Relaxed surfaces of SrTa2O6 (Fm-3m)

Miller indices refer to the conventional cell with roughly a = 15.8 Å. A slab's termination, or an adsorbate's site, needn't be the most stable one. Unless it was free, the lattice is the bulk crystal's, which may come from another functional.

A (100) slab (96 O, 16 Sr and 32 Ta atoms), relaxed in r2SCAN with the first 60 atoms held:
144
Lattice="11.1839 0 0 0 11.1839 0 0 0 31.2468" pbc="T T F"
O 1.393 1.393 13.527
O 9.791 1.393 13.527
Ta 5.592 5.592 13.477
O 1.393 9.791 13.527
O 9.791 9.791 13.527
Ta 5.592 0 13.639
O 4.193 1.399 13.639
O 6.991 1.399 13.639
Ta 2.796 2.796 13.639
Ta 8.388 2.796 13.639
O 1.399 4.193 13.639
O 9.785 4.193 13.639
Ta 0 5.592 13.639
O 1.399 6.991 13.639
O 9.785 6.991 13.639
Ta 2.796 8.388 13.639
Ta 8.388 8.388 13.639
O 4.193 9.785 13.639
O 6.991 9.785 13.639
Ta 0 0 13.8
O 4.199 4.199 13.75
O 6.985 4.199 13.75
O 4.199 6.985 13.75
O 6.985 6.985 13.75
O 0 0 15.639
O 5.592 0 15.617
Sr 5.592 2.785 15.608
O 2.875 2.875 15.623
O 8.309 2.875 15.623
O 0 5.592 15.617
Sr 2.785 5.592 15.608
O 5.592 5.592 15.622
Sr 8.398 5.592 15.608
O 2.875 8.309 15.623
O 8.309 8.309 15.623
Sr 5.592 8.398 15.608
Ta 0 0 17.593
Ta 5.592 0 17.593
O 1.382 1.382 17.593
O 9.802 1.382 17.593
O 4.268 1.482 17.593
O 6.916 1.482 17.593
Ta 2.682 2.682 17.593
Ta 8.502 2.682 17.593
O 4.198 4.198 17.593
O 6.985 4.198 17.593
O 1.482 4.268 17.593
O 9.702 4.268 17.593
Ta 0 5.592 17.593
Ta 5.592 5.592 17.593
O 1.482 6.916 17.593
O 9.702 6.916 17.593
O 4.198 6.985 17.593
O 6.985 6.985 17.593
Ta 2.682 8.502 17.593
Ta 8.502 8.502 17.593
O 4.268 9.702 17.593
O 6.916 9.702 17.593
O 1.382 9.802 17.593
O 9.802 9.802 17.593
O 0 0 7.8
Sr 2.906 0 7.818
O 5.592 0 7.792
Sr 8.278 0 7.818
O 2.497 2.497 7.809
O 8.687 2.497 7.809
Sr 0 2.906 7.818
O 0 5.592 7.792
Sr 0 8.278 7.818
O 2.497 8.687 7.809
O 8.687 8.687 7.809
O 4.247 4.247 9.394
O 6.937 4.247 9.394
O 4.247 6.937 9.394
O 6.937 6.937 9.394
Ta 5.592 0 9.623
Ta 2.9 2.9 9.568
Ta 8.284 2.9 9.568
Ta 0 5.592 9.623
Ta 2.9 8.284 9.568
Ta 8.284 8.284 9.568
Ta 0 0 9.713
O 4.101 1.33 9.757
O 7.083 1.33 9.757
O 1.33 4.101 9.757
O 9.854 4.101 9.757
Ta 5.592 5.592 9.758
O 1.33 7.083 9.757
O 9.854 7.083 9.757
O 4.101 9.854 9.757
O 7.083 9.854 9.757
O 1.389 1.389 9.896
O 9.795 1.389 9.896
O 1.389 9.795 9.896
O 9.795 9.795 9.896
Sr 2.805 0 11.648
Sr 8.379 0 11.648
Sr 0 2.805 11.648
O 5.592 5.592 11.617
Sr 0 8.379 11.648
O 2.797 2.797 11.734
O 8.387 2.797 11.734
O 2.797 8.387 11.734
O 8.387 8.387 11.734
O 0 0 11.784
O 5.592 0 11.755
O 0 5.592 11.755
Sr 5.592 2.907 19.634
Sr 2.907 5.592 19.634
O 5.592 5.592 19.601
Sr 8.277 5.592 19.634
Sr 5.592 8.277 19.634
O 0 0 19.673
O 5.592 0 19.683
O 2.832 2.832 19.657
O 8.351 2.832 19.657
O 0 5.592 19.683
O 2.832 8.351 19.657
O 8.351 8.351 19.657
Ta 0 0 21.459
Ta 5.592 0 21.503
Ta 2.731 2.731 21.489
Ta 8.452 2.731 21.489
Ta 0 5.592 21.503
Ta 2.731 8.452 21.489
Ta 8.452 8.452 21.489
O 4.151 4.151 21.598
O 7.033 4.151 21.598
O 4.151 7.033 21.598
O 7.033 7.033 21.598
O 4.218 1.42 21.739
O 6.966 1.42 21.739
O 1.42 4.218 21.739
O 9.764 4.218 21.739
O 1.42 6.966 21.739
O 9.764 6.966 21.739
O 4.218 9.764 21.739
O 6.966 9.764 21.739
O 1.389 1.389 21.849
O 9.795 1.389 21.849
O 1.389 9.795 21.849
O 9.795 9.795 21.849
Ta 5.592 5.592 22
O 5.592 5.592 23.723

A (100) slab (96 O, 16 Sr and 32 Ta atoms), relaxed in r2SCAN with the first 72 atoms held:
144
Lattice="11.1839 0 0 0 11.1839 0 0 0 29.4084" pbc="T T F"
Ta 0 0 11.816
Ta 5.592 0 11.816
O 4.11 1.324 11.816
O 7.074 1.324 11.816
O 1.393 1.393 11.816
O 9.79 1.393 11.816
Ta 2.91 2.91 11.816
Ta 8.274 2.91 11.816
O 1.324 4.11 11.816
O 9.86 4.11 11.816
O 4.21 4.21 11.816
O 6.974 4.21 11.816
Ta 0 5.592 11.816
Ta 5.592 5.592 11.816
O 4.21 6.974 11.816
O 6.974 6.974 11.816
O 1.324 7.074 11.816
O 9.86 7.074 11.816
Ta 2.91 8.274 11.816
Ta 8.274 8.274 11.816
O 1.393 9.79 11.816
O 9.79 9.79 11.816
O 4.11 9.86 11.816
O 7.074 9.86 11.816
O 0 0 13.786
Sr 2.806 0 13.8
O 5.592 0 13.791
Sr 8.377 0 13.8
O 2.717 2.717 13.785
O 8.467 2.717 13.785
Sr 0 2.806 13.8
O 0 5.592 13.791
O 5.592 5.592 13.77
Sr 0 8.377 13.8
O 2.717 8.467 13.785
O 8.467 8.467 13.785
Ta 5.592 5.592 15.608
O 1.393 1.393 15.658
O 9.791 1.393 15.658
O 1.393 9.791 15.658
O 9.791 9.791 15.658
Ta 5.592 0 15.77
O 4.193 1.399 15.77
O 6.991 1.399 15.77
Ta 2.796 2.796 15.77
Ta 8.388 2.796 15.77
O 1.399 4.193 15.77
O 9.785 4.193 15.77
Ta 0 5.592 15.77
O 1.399 6.991 15.77
O 9.785 6.991 15.77
Ta 2.796 8.388 15.77
Ta 8.388 8.388 15.77
O 4.193 9.785 15.77
O 6.991 9.785 15.77
Ta 0 0 15.931
O 4.199 4.199 15.881
O 6.985 4.199 15.881
O 4.199 6.985 15.881
O 6.985 6.985 15.881
O 5.592 0 17.748
Sr 5.592 2.785 17.739
O 0 5.592 17.748
Sr 2.785 5.592 17.739
Sr 8.398 5.592 17.739
Sr 5.592 8.398 17.739
O 0 0 17.77
O 2.875 2.875 17.754
O 8.309 2.875 17.754
O 5.592 5.592 17.753
O 2.875 8.309 17.754
O 8.309 8.309 17.754
O 4.202 4.202 7.571
O 6.982 4.202 7.571
O 4.202 6.982 7.571
O 6.982 6.982 7.571
O 1.399 1.399 7.724
O 4.16 1.373 7.683
O 7.024 1.373 7.683
O 9.785 1.399 7.724
O 1.373 4.16 7.683
O 9.811 4.16 7.683
O 1.373 7.024 7.683
O 9.811 7.024 7.683
O 1.399 9.785 7.724
O 4.16 9.811 7.683
O 7.024 9.811 7.683
O 9.785 9.785 7.724
Ta 0 0 7.836
Ta 5.592 0 7.884
Ta 2.871 2.871 7.914
Ta 8.313 2.871 7.914
Ta 0 5.592 7.884
Ta 2.871 8.313 7.914
Ta 8.313 8.313 7.914
Ta 5.592 5.592 7.964
O 0 0 9.713
O 5.592 0 9.73
O 2.72 2.72 9.749
O 8.464 2.72 9.749
O 0 5.592 9.73
O 5.592 5.592 9.749
O 2.72 8.464 9.749
O 8.464 8.464 9.749
Sr 2.864 0 9.821
Sr 8.32 0 9.821
Sr 0 2.864 9.821
Sr 0 8.32 9.821
O 4.215 4.215 19.593
O 6.969 4.215 19.593
O 4.215 6.969 19.593
O 6.969 6.969 19.593
O 4.279 1.499 19.707
O 6.905 1.499 19.707
O 1.499 4.279 19.707
O 9.685 4.279 19.707
O 1.499 6.905 19.707
O 9.685 6.905 19.707
O 4.279 9.685 19.707
O 6.905 9.685 19.707
Ta 5.592 0 19.835
Ta 0 5.592 19.835
Ta 5.592 5.592 19.824
O 1.395 1.395 19.895
O 9.789 1.395 19.895
Ta 2.709 2.709 19.857
Ta 8.475 2.709 19.857
Ta 2.709 8.475 19.857
Ta 8.475 8.475 19.857
O 1.395 9.789 19.895
O 9.789 9.789 19.895
Ta 0 0 20.07
O 3.111 3.111 21.643
O 8.073 3.111 21.643
O 3.111 8.073 21.643
O 8.073 8.073 21.643
O 5.592 0 21.679
Sr 5.592 2.627 21.692
O 0 5.592 21.679
Sr 2.627 5.592 21.692
O 5.592 5.592 21.718
Sr 8.557 5.592 21.692
Sr 5.592 8.557 21.692
O 0 0 21.855
